Relaxed crystal structures

Ba18Sr35CdO54 (P1), relaxed in r2SCAN:
{"group": "P1", "cell": {"a": 13.433, "b": 13.47, "c": 13.469, "alpha": 94.08, "beta": 114.96, "gamma": 65.04}, "sites": [["Ba", "1a", 0, 0, 0], ["Ba", "1a", -0.0016, 0.4977, 0.4974], ["Ba", "1a", 0.22, 0.055, 0.9449], ["Ba", "1a", 0.2206, 0.5534, 0.4418], ["Ba", "1a", 0.4424, 0.1096, 0.8867], ["Ba", "1a", 0.4429, 0.6097, 0.3867], ["Ba", "1a", 0.6651, 0.165, 0.8313], ["Ba", "1a", 0.6649, 0.6652, 0.3311], ["Ba", "1a", 0.8875, 0.22, 0.7755], ["Ba", "1a", 0.8877, 0.7195, 0.2755], ["Ba", "1a", 0.1097, 0.2756, 0.7191], ["Ba", "1a", 0.1094, 0.7763, 0.2196], ["Ba", "1a", 0.3315, 0.3312, 0.6638], ["Ba", "1a", 0.3302, 0.8349, 0.1651], ["Ba", "1a", 0.5532, 0.3867, 0.6081], ["Ba", "1a", 0.5534, 0.8871, 0.1086], ["Ba", "1a", 0.7762, 0.4427, 0.5535], ["Ba", "1a", 0.776, 0.9431, 0.0533], ["Cd", "1a", 0.1836, 0.1289, 0.203], ["Sr", "1a", 0.147, 0.1975, 0.4536], ["Sr", "1a", 0.1835, 0.6314, 0.7049], ["Sr", "1a", 0.1465, 0.699, 0.9572], ["Sr", "1a", 0.4034, 0.1868, 0.15], ["Sr", "1a", 0.366, 0.2523, 0.3987], ["Sr", "1a", 0.4055, 0.6874, 0.649], ["Sr", "1a", 0.3684, 0.7544, 0.9017], ["Sr", "1a", 0.6276, 0.2426, 0.0941], ["Sr", "1a", 0.5904, 0.3093, 0.3459], ["Sr", "1a", 0.6279, 0.7428, 0.5939], ["Sr", "1a", 0.5908, 0.8095, 0.846], ["Sr", "1a", 0.8533, 0.2966, 0.0402], ["Sr", "1a", 0.8126, 0.3653, 0.2905], ["Sr", "1a", 0.8497, 0.7983, 0.5381], ["Sr", "1a", 0.8137, 0.8653, 0.791], ["Sr", "1a", 0.0737, 0.3516, 0.985], ["Sr", "1a", 0.0375, 0.4165, 0.2345], ["Sr", "1a", 0.0724, 0.8538, 0.4824], ["Sr", "1a", 0.0355, 0.9208, 0.7352], ["Sr", "1a", 0.2945, 0.4091, 0.9272], ["Sr", "1a", 0.2577, 0.4767, 0.1793], ["Sr", "1a", 0.2937, 0.9116, 0.4254], ["Sr", "1a", 0.2574, 0.9766, 0.6794], ["Sr", "1a", 0.5173, 0.4645, 0.8718], ["Sr", "1a", 0.4794, 0.5325, 0.1238], ["Sr", "1a", 0.5137, 0.9665, 0.3702], ["Sr", "1a", 0.4802, 0.0316, 0.6243], ["Sr", "1a", 0.7393, 0.5198, 0.8162], ["Sr", "1a", 0.7024, 0.5868, 0.0685], ["Sr", "1a", 0.7391, 0.0203, 0.3157], ["Sr", "1a", 0.7016, 0.0872, 0.568], ["Sr", "1a", 0.9617, 0.5753, 0.761], ["Sr", "1a", 0.9245, 0.6425, 0.0129], ["Sr", "1a", 0.9632, 0.0767, 0.2601], ["Sr", "1a", 0.9245, 0.1428, 0.5123], ["O", "1a", 0.0012, 0.2466, 0.2469], ["O", "1a", 0.1834, 0.3706, 0.4437], ["O", "1a", 0.1474, 0.9642, 0.2181], ["O", "1a", -0.0018, 0.7483, 0.7478], ["O", "1a", 0.1834, 0.8707, 0.9443], ["O", "1a", 0.1465, 0.4592, 0.718], ["O", "1a", 0.22, 0.302, 0.1923], ["O", "1a", 0.4053, 0.426, 0.3879], ["O", "1a", 0.3635, 0.0185, 0.164], ["O", "1a", 0.2206, 0.8039, 0.692], ["O", "1a", 0.4055, 0.9267, 0.8893], ["O", "1a", 0.3688, 0.5148, 0.6623], ["O", "1a", 0.4422, 0.3596, 0.1369], ["O", "1a", 0.6286, 0.4812, 0.3331], ["O", "1a", 0.59, 0.07, 0.1068], ["O", "1a", 0.4426, 0.8599, 0.6363], ["O", "1a", 0.6274, 0.9818, 0.8324], ["O", "1a", 0.5909, 0.5701, 0.6067], ["O", "1a", 0.6655, 0.4147, 0.0815], ["O", "1a", 0.8506, 0.5364, 0.2774], ["O", "1a", 0.8134, 0.1258, 0.0513], ["O", "1a", 0.6643, 0.9153, 0.5808], ["O", "1a", 0.8506, 0.0377, 0.7782], ["O", "1a", 0.8132, 0.6258, 0.5514], ["O", "1a", 0.8874, 0.4704, 0.0256], ["O", "1a", 0.0731, 0.5938, 0.2217], ["O", "1a", 0.0392, 0.1806, 1.0018], ["O", "1a", 0.8871, 0.9705, 0.5253], ["O", "1a", 0.0724, 0.0933, 0.7226], ["O", "1a", 0.0352, 0.6815, 0.4955], ["O", "1a", 0.1096, 0.5258, 0.9707], ["O", "1a", 0.2943, 0.6489, 0.1667], ["O", "1a", 0.2574, 0.2366, 0.9401], ["O", "1a", 0.1094, 0.026, 0.4696], ["O", "1a", 0.295, 0.1481, 0.6655], ["O", "1a", 0.2572, 0.7375, 0.4389], ["O", "1a", 0.3318, 0.5816, 0.9146], ["O", "1a", 0.5164, 0.7048, 0.1113], ["O", "1a", 0.4798, 0.2926, 0.8847], ["O", "1a", 0.3293, 0.0824, 0.4109], ["O", "1a", 0.5163, 0.2034, 0.6103], ["O", "1a", 0.4795, 0.7928, 0.3841], ["O", "1a", 0.5539, 0.6372, 0.8588], ["O", "1a", 0.7376, 0.7605, 0.0558], ["O", "1a", 0.7032, 0.3472, 0.8292], ["O", "1a", 0.5538, 0.137, 0.3586], ["O", "1a", 0.74, 0.2592, 0.5569], ["O", "1a", 0.701, 0.8484, 0.328], ["O", "1a", 0.7763, 0.6927, 0.8037], ["O", "1a", 0.9615, 0.8156, 0.0004], ["O", "1a", 0.9248, 0.4025, 0.774], ["O", "1a", 0.7764, 0.1929, 0.3031], ["O", "1a", 0.9611, 0.3149, 0.4987], ["O", "1a", 0.925, 0.9034, 0.2728]]}

Ba18Sr35SnO54 (P1), relaxed in r2SCAN:
{"group": "P1", "cell": {"a": 13.46, "b": 13.501, "c": 13.492, "alpha": 94.16, "beta": 114.94, "gamma": 65.08}, "sites": [["Ba", "1a", 0, 0, 0], ["Ba", "1a", -0.0012, 0.4948, 0.4999], ["Ba", "1a", 0.2163, 0.0541, 0.9462], ["Ba", "1a", 0.2188, 0.5514, 0.4432], ["Ba", "1a", 0.4417, 0.1079, 0.8894], ["Ba", "1a", 0.443, 0.6063, 0.3906], ["Ba", "1a", 0.6662, 0.1635, 0.8343], ["Ba", "1a", 0.6664, 0.6622, 0.3346], ["Ba", "1a", 0.8804, 0.2226, 0.7704], ["Ba", "1a", 0.8877, 0.717, 0.2776], ["Ba", "1a", 0.109, 0.2737, 0.7237], ["Ba", "1a", 0.1081, 0.7761, 0.2212], ["Ba", "1a", 0.3314, 0.3283, 0.6658], ["Ba", "1a", 0.3369, 0.8222, 0.1667], ["Ba", "1a", 0.5521, 0.3848, 0.6108], ["Ba", "1a", 0.5537, 0.8846, 0.11], ["Ba", "1a", 0.775, 0.4414, 0.5558], ["Ba", "1a", 0.7762, 0.9412, 0.0555], ["Sn", "1a", 0.2106, 0.1008, 0.2267], ["Sr", "1a", 0.1409, 0.1974, 0.4563], ["Sr", "1a", 0.1836, 0.6288, 0.7073], ["Sr", "1a", 0.145, 0.6977, 0.9581], ["Sr", "1a", 0.4023, 0.1893, 0.153], ["Sr", "1a", 0.366, 0.2542, 0.3988], ["Sr", "1a", 0.4061, 0.6832, 0.6533], ["Sr", "1a", 0.3684, 0.7521, 0.9033], ["Sr", "1a", 0.6275, 0.2408, 0.096], ["Sr", "1a", 0.5894, 0.3078, 0.3478], ["Sr", "1a", 0.63, 0.7386, 0.5986], ["Sr", "1a", 0.591, 0.807, 0.8491], ["Sr", "1a", 0.8554, 0.2926, 0.0432], ["Sr", "1a", 0.8077, 0.3665, 0.2932], ["Sr", "1a", 0.8523, 0.7948, 0.542], ["Sr", "1a", 0.8139, 0.8633, 0.794], ["Sr", "1a", 0.0744, 0.3475, 0.9888], ["Sr", "1a", 0.0395, 0.409, 0.2372], ["Sr", "1a", 0.0717, 0.8517, 0.4849], ["Sr", "1a", 0.0351, 0.9195, 0.7376], ["Sr", "1a", 0.2937, 0.4075, 0.9295], ["Sr", "1a", 0.2567, 0.4797, 0.1805], ["Sr", "1a", 0.2987, 0.9013, 0.4352], ["Sr", "1a", 0.2569, 0.9748, 0.6828], ["Sr", "1a", 0.5173, 0.4619, 0.8745], ["Sr", "1a", 0.4796, 0.5292, 0.1251], ["Sr", "1a", 0.5239, 0.9577, 0.3784], ["Sr", "1a", 0.4815, 0.0288, 0.629], ["Sr", "1a", 0.7401, 0.5168, 0.82], ["Sr", "1a", 0.7034, 0.5835, 0.0716], ["Sr", "1a", 0.7385, 0.0184, 0.3176], ["Sr", "1a", 0.701, 0.0854, 0.5698], ["Sr", "1a", 0.9619, 0.5727, 0.7639], ["Sr", "1a", 0.9254, 0.6397, 0.0159], ["Sr", "1a", 0.9598, 0.0787, 0.2637], ["Sr", "1a", 0.9227, 0.1411, 0.5143], ["O", "1a", -0.021, 0.2562, 0.2561], ["O", "1a", 0.1839, 0.3655, 0.4452], ["O", "1a", 0.1622, 0.9634, 0.228], ["O", "1a", -0.0019, 0.747, 0.75], ["O", "1a", 0.1845, 0.8686, 0.9481], ["O", "1a", 0.1472, 0.4561, 0.7203], ["O", "1a", 0.2269, 0.3189, 0.1938], ["O", "1a", 0.4061, 0.4248, 0.3934], ["O", "1a", 0.3611, 0.0137, 0.178], ["O", "1a", 0.2208, 0.8016, 0.6948], ["O", "1a", 0.405, 0.9248, 0.8926], ["O", "1a", 0.3676, 0.5129, 0.6636], ["O", "1a", 0.4437, 0.3579, 0.1376], ["O", "1a", 0.623, 0.483, 0.3352], ["O", "1a", 0.5889, 0.0675, 0.1088], ["O", "1a", 0.4436, 0.8568, 0.6403], ["O", "1a", 0.6263, 0.9804, 0.8341], ["O", "1a", 0.5911, 0.5676, 0.6107], ["O", "1a", 0.6623, 0.4139, 0.0825], ["O", "1a", 0.8502, 0.5372, 0.2809], ["O", "1a", 0.8157, 0.1219, 0.0547], ["O", "1a", 0.6653, 0.9123, 0.5846], ["O", "1a", 0.8508, 0.0345, 0.7814], ["O", "1a", 0.8134, 0.6235, 0.5533], ["O", "1a", 0.8892, 0.4668, 0.0298], ["O", "1a", 0.0717, 0.5985, 0.2244], ["O", "1a", 0.0176, 0.183, 0.9713], ["O", "1a", 0.8869, 0.9683, 0.528], ["O", "1a", 0.0738, 0.0897, 0.7256], ["O", "1a", 0.0348, 0.6793, 0.4986], ["O", "1a", 0.1081, 0.5262, 0.9709], ["O", "1a", 0.2939, 0.6508, 0.1684], ["O", "1a", 0.2585, 0.2328, 0.9449], ["O", "1a", 0.1096, 0.0234, 0.4723], ["O", "1a", 0.2945, 0.1456, 0.6664], ["O", "1a", 0.2561, 0.735, 0.4421], ["O", "1a", 0.3305, 0.5801, 0.9168], ["O", "1a", 0.518, 0.7022, 0.1131], ["O", "1a", 0.4796, 0.2894, 0.8866], ["O", "1a", 0.3291, 0.0725, 0.4064], ["O", "1a", 0.516, 0.2001, 0.612], ["O", "1a", 0.4824, 0.7882, 0.39], ["O", "1a", 0.5538, 0.6353, 0.8615], ["O", "1a", 0.7358, 0.7596, 0.0586], ["O", "1a", 0.6984, 0.3477, 0.8314], ["O", "1a", 0.5529, 0.1339, 0.3609], ["O", "1a", 0.7342, 0.2577, 0.5504], ["O", "1a", 0.7009, 0.8464, 0.3305], ["O", "1a", 0.7763, 0.6907, 0.8074], ["O", "1a", 0.9611, 0.8145, 0.003], ["O", "1a", 0.9236, 0.4044, 0.7743], ["O", "1a", 0.7746, 0.1897, 0.3054], ["O", "1a", 0.961, 0.313, 0.5058], ["O", "1a", 0.9252, 0.9028, 0.2749]]}

Ba18Sr35PbO54 (P1), relaxed in r2SCAN:
{"group": "P1", "cell": {"a": 13.456, "b": 13.492, "c": 13.492, "alpha": 94.09, "beta": 114.96, "gamma": 65.04}, "sites": [["Ba", "1a", 0, 0, 0], ["Ba", "1a", -0.0006, 0.4993, 0.4994], ["Ba", "1a", 0.2215, 0.0554, 0.9446], ["Ba", "1a", 0.2216, 0.5547, 0.444], ["Ba", "1a", 0.4438, 0.1107, 0.8887], ["Ba", "1a", 0.4436, 0.611, 0.3884], ["Ba", "1a", 0.6662, 0.1663, 0.833], ["Ba", "1a", 0.6657, 0.6666, 0.3327], ["Ba", "1a", 0.887, 0.2222, 0.7753], ["Ba", "1a", 0.8884, 0.7213, 0.2774], ["Ba", "1a", 0.1104, 0.2771, 0.7216], ["Ba", "1a", 0.1101, 0.7761, 0.2219], ["Ba", "1a", 0.3327, 0.3326, 0.6661], ["Ba", "1a", 0.3322, 0.8339, 0.1662], ["Ba", "1a", 0.5545, 0.3885, 0.6102], ["Ba", "1a", 0.5565, 0.8875, 0.1102], ["Ba", "1a", 0.7769, 0.4443, 0.5549], ["Ba", "1a", 0.7776, 0.944, 0.055], ["Pb", "1a", 0.1845, 0.1331, 0.2072], ["Sr", "1a", 0.1476, 0.1994, 0.4584], ["Sr", "1a", 0.1845, 0.6327, 0.7067], ["Sr", "1a", 0.1474, 0.7, 0.9588], ["Sr", "1a", 0.4067, 0.188, 0.1512], ["Sr", "1a", 0.3693, 0.2548, 0.4028], ["Sr", "1a", 0.4067, 0.6883, 0.6512], ["Sr", "1a", 0.3697, 0.7554, 0.9034], ["Sr", "1a", 0.629, 0.2439, 0.0956], ["Sr", "1a", 0.5916, 0.3108, 0.3476], ["Sr", "1a", 0.629, 0.7439, 0.5956], ["Sr", "1a", 0.5922, 0.8105, 0.8477], ["Sr", "1a", 0.8514, 0.2992, 0.0399], ["Sr", "1a", 0.813, 0.367, 0.2923], ["Sr", "1a", 0.8513, 0.7993, 0.5401], ["Sr", "1a", 0.8146, 0.8663, 0.7924], ["Sr", "1a", 0.0733, 0.3546, 0.9844], ["Sr", "1a", 0.0367, 0.4211, 0.2365], ["Sr", "1a", 0.0734, 0.8548, 0.4845], ["Sr", "1a", 0.0364, 0.9221, 0.7367], ["Sr", "1a", 0.2956, 0.4105, 0.9289], ["Sr", "1a", 0.2589, 0.4782, 0.1808], ["Sr", "1a", 0.2954, 0.9105, 0.4288], ["Sr", "1a", 0.2587, 0.9775, 0.6812], ["Sr", "1a", 0.5178, 0.4661, 0.8733], ["Sr", "1a", 0.4806, 0.5334, 0.1253], ["Sr", "1a", 0.5177, 0.9661, 0.3731], ["Sr", "1a", 0.4817, 0.0326, 0.6268], ["Sr", "1a", 0.7401, 0.5214, 0.8177], ["Sr", "1a", 0.7033, 0.5882, 0.07], ["Sr", "1a", 0.7401, 0.0215, 0.3177], ["Sr", "1a", 0.7028, 0.0884, 0.5698], ["Sr", "1a", 0.9624, 0.5771, 0.7622], ["Sr", "1a", 0.9253, 0.6438, 0.0143], ["Sr", "1a", 0.9625, 0.077, 0.2622], ["Sr", "1a", 0.9252, 0.1441, 0.514], ["O", "1a", -0.004, 0.2514, 0.25], ["O", "1a", 0.1845, 0.3713, 0.4454], ["O", "1a", 0.1465, 0.9563, 0.2206], ["O", "1a", -0.0006, 0.7497, 0.7495], ["O", "1a", 0.1845, 0.8722, 0.946], ["O", "1a", 0.1475, 0.4604, 0.7195], ["O", "1a", 0.2222, 0.3079, 0.1934], ["O", "1a", 0.4065, 0.4277, 0.3903], ["O", "1a", 0.375, 0.0134, 0.1634], ["O", "1a", 0.2215, 0.8052, 0.6939], ["O", "1a", 0.4065, 0.9278, 0.8903], ["O", "1a", 0.3696, 0.516, 0.664], ["O", "1a", 0.4438, 0.3608, 0.1381], ["O", "1a", 0.6286, 0.4833, 0.3348], ["O", "1a", 0.5922, 0.0719, 0.1084], ["O", "1a", 0.4439, 0.8605, 0.6385], ["O", "1a", 0.6291, 0.983, 0.8352], ["O", "1a", 0.592, 0.5716, 0.6085], ["O", "1a", 0.6658, 0.4164, 0.0826], ["O", "1a", 0.851, 0.5388, 0.2792], ["O", "1a", 0.8148, 0.1271, 0.0531], ["O", "1a", 0.6662, 0.9162, 0.5829], ["O", "1a", 0.8513, 0.0386, 0.7796], ["O", "1a", 0.8141, 0.6271, 0.5527], ["O", "1a", 0.8885, 0.4713, 0.0273], ["O", "1a", 0.0733, 0.5935, 0.2237], ["O", "1a", 0.0322, 0.1847, 0.9921], ["O", "1a", 0.8882, 0.9719, 0.5273], ["O", "1a", 0.0737, 0.0941, 0.7239], ["O", "1a", 0.0365, 0.6826, 0.4973], ["O", "1a", 0.1104, 0.5275, 0.9715], ["O", "1a", 0.2958, 0.6503, 0.1681], ["O", "1a", 0.2585, 0.2381, 0.9422], ["O", "1a", 0.1105, 0.0275, 0.4714], ["O", "1a", 0.2955, 0.1498, 0.6681], ["O", "1a", 0.2588, 0.738, 0.4423], ["O", "1a", 0.3325, 0.583, 0.916], ["O", "1a", 0.5177, 0.7055, 0.1127], ["O", "1a", 0.4807, 0.2938, 0.8862], ["O", "1a", 0.3352, 0.0819, 0.4196], ["O", "1a", 0.5179, 0.2054, 0.6126], ["O", "1a", 0.4803, 0.7943, 0.386], ["O", "1a", 0.5549, 0.6385, 0.8607], ["O", "1a", 0.7409, 0.7602, 0.0568], ["O", "1a", 0.7025, 0.3497, 0.8306], ["O", "1a", 0.5542, 0.1385, 0.3604], ["O", "1a", 0.7395, 0.2609, 0.5561], ["O", "1a", 0.7034, 0.8492, 0.3311], ["O", "1a", 0.777, 0.694, 0.8049], ["O", "1a", 0.9624, 0.8167, 0.0014], ["O", "1a", 0.9251, 0.4054, 0.775], ["O", "1a", 0.7769, 0.194, 0.305], ["O", "1a", 0.9623, 0.3164, 0.5016], ["O", "1a", 0.9248, 0.9051, 0.2753]]}

Ba18Sr35HgO54 (P1), relaxed in r2SCAN:
{"group": "P1", "cell": {"a": 13.443, "b": 13.477, "c": 13.476, "alpha": 94.11, "beta": 114.97, "gamma": 65.03}, "sites": [["Ba", "1a", 0, 0, 0], ["Ba", "1a", -0.0015, 0.4979, 0.4976], ["Ba", "1a", 0.2202, 0.0551, 0.9448], ["Ba", "1a", 0.2207, 0.5534, 0.4423], ["Ba", "1a", 0.4426, 0.1099, 0.8873], ["Ba", "1a", 0.4428, 0.6102, 0.3871], ["Ba", "1a", 0.6653, 0.1654, 0.8317], ["Ba", "1a", 0.6648, 0.6658, 0.3314], ["Ba", "1a", 0.8867, 0.2208, 0.7747], ["Ba", "1a", 0.8878, 0.7198, 0.276], ["Ba", "1a", 0.1097, 0.2759, 0.7196], ["Ba", "1a", 0.1092, 0.7758, 0.2203], ["Ba", "1a", 0.3316, 0.3313, 0.6642], ["Ba", "1a", 0.3304, 0.8349, 0.1653], ["Ba", "1a", 0.5531, 0.3871, 0.6084], ["Ba", "1a", 0.5548, 0.8869, 0.1088], ["Ba", "1a", 0.7762, 0.4432, 0.5538], ["Ba", "1a", 0.7764, 0.9433, 0.0537], ["Hg", "1a", 0.1834, 0.1293, 0.203], ["Sr", "1a", 0.147, 0.1977, 0.4542], ["Sr", "1a", 0.1836, 0.6317, 0.7052], ["Sr", "1a", 0.1465, 0.6994, 0.9574], ["Sr", "1a", 0.4041, 0.1872, 0.1501], ["Sr", "1a", 0.3663, 0.2526, 0.3991], ["Sr", "1a", 0.4056, 0.6875, 0.6495], ["Sr", "1a", 0.3685, 0.7547, 0.9021], ["Sr", "1a", 0.6277, 0.243, 0.0944], ["Sr", "1a", 0.5904, 0.3097, 0.3463], ["Sr", "1a", 0.6281, 0.7431, 0.5944], ["Sr", "1a", 0.591, 0.8097, 0.8464], ["Sr", "1a", 0.8524, 0.2974, 0.0399], ["Sr", "1a", 0.8119, 0.3661, 0.291], ["Sr", "1a", 0.8501, 0.7985, 0.5385], ["Sr", "1a", 0.8139, 0.8655, 0.7914], ["Sr", "1a", 0.0734, 0.3525, 0.9846], ["Sr", "1a", 0.0374, 0.417, 0.2347], ["Sr", "1a", 0.0725, 0.854, 0.4829], ["Sr", "1a", 0.0356, 0.9212, 0.7355], ["Sr", "1a", 0.2945, 0.4095, 0.9275], ["Sr", "1a", 0.258, 0.4776, 0.1795], ["Sr", "1a", 0.294, 0.9112, 0.4264], ["Sr", "1a", 0.2576, 0.9768, 0.6798], ["Sr", "1a", 0.5171, 0.465, 0.872], ["Sr", "1a", 0.4795, 0.5329, 0.124], ["Sr", "1a", 0.5147, 0.9663, 0.371], ["Sr", "1a", 0.4809, 0.0317, 0.6255], ["Sr", "1a", 0.7393, 0.5202, 0.8165], ["Sr", "1a", 0.7025, 0.587, 0.0688], ["Sr", "1a", 0.7391, 0.0206, 0.3162], ["Sr", "1a", 0.7016, 0.0875, 0.5683], ["Sr", "1a", 0.9617, 0.5758, 0.7611], ["Sr", "1a", 0.9246, 0.6427, 0.0131], ["Sr", "1a", 0.9626, 0.0768, 0.2605], ["Sr", "1a", 0.9245, 0.1431, 0.5126], ["O", "1a", -0.0039, 0.2498, 0.2483], ["O", "1a", 0.1835, 0.3703, 0.4436], ["O", "1a", 0.1461, 0.9586, 0.2193], ["O", "1a", -0.0016, 0.7487, 0.7482], ["O", "1a", 0.1835, 0.8712, 0.9448], ["O", "1a", 0.1466, 0.4594, 0.7182], ["O", "1a", 0.2211, 0.3067, 0.192], ["O", "1a", 0.4055, 0.4264, 0.3885], ["O", "1a", 0.3707, 0.0148, 0.1631], ["O", "1a", 0.2206, 0.8043, 0.6924], ["O", "1a", 0.4053, 0.9271, 0.8895], ["O", "1a", 0.3688, 0.515, 0.6625], ["O", "1a", 0.4426, 0.3599, 0.137], ["O", "1a", 0.6281, 0.4819, 0.3335], ["O", "1a", 0.5905, 0.0708, 0.107], ["O", "1a", 0.4428, 0.8599, 0.6369], ["O", "1a", 0.6278, 0.982, 0.8333], ["O", "1a", 0.5911, 0.5705, 0.6071], ["O", "1a", 0.6652, 0.4153, 0.0816], ["O", "1a", 0.8504, 0.5372, 0.2778], ["O", "1a", 0.8139, 0.1261, 0.0518], ["O", "1a", 0.6649, 0.9154, 0.5814], ["O", "1a", 0.8507, 0.0378, 0.7788], ["O", "1a", 0.8132, 0.626, 0.5516], ["O", "1a", 0.8877, 0.4704, 0.0261], ["O", "1a", 0.0728, 0.5935, 0.2221], ["O", "1a", 0.034, 0.1831, 0.9951], ["O", "1a", 0.8873, 0.9709, 0.5258], ["O", "1a", 0.0728, 0.0934, 0.7231], ["O", "1a", 0.0354, 0.6816, 0.4958], ["O", "1a", 0.1096, 0.5264, 0.9706], ["O", "1a", 0.2947, 0.6497, 0.1669], ["O", "1a", 0.2574, 0.2369, 0.9408], ["O", "1a", 0.1095, 0.0264, 0.4699], ["O", "1a", 0.2948, 0.1486, 0.6661], ["O", "1a", 0.2576, 0.7374, 0.44], ["O", "1a", 0.3317, 0.582, 0.9148], ["O", "1a", 0.5164, 0.7051, 0.1116], ["O", "1a", 0.4798, 0.2928, 0.8849], ["O", "1a", 0.3335, 0.0811, 0.4169], ["O", "1a", 0.5167, 0.204, 0.6109], ["O", "1a", 0.4793, 0.7934, 0.3844], ["O", "1a", 0.554, 0.6375, 0.8593], ["O", "1a", 0.7386, 0.7602, 0.0559], ["O", "1a", 0.7026, 0.348, 0.8296], ["O", "1a", 0.5535, 0.1374, 0.3589], ["O", "1a", 0.7396, 0.2596, 0.5563], ["O", "1a", 0.7016, 0.8485, 0.329], ["O", "1a", 0.7762, 0.693, 0.8039], ["O", "1a", 0.9616, 0.8161, 0.0005], ["O", "1a", 0.9247, 0.4034, 0.7741], ["O", "1a", 0.7762, 0.1931, 0.3036], ["O", "1a", 0.9613, 0.3152, 0.4996], ["O", "1a", 0.9244, 0.904, 0.2735]]}
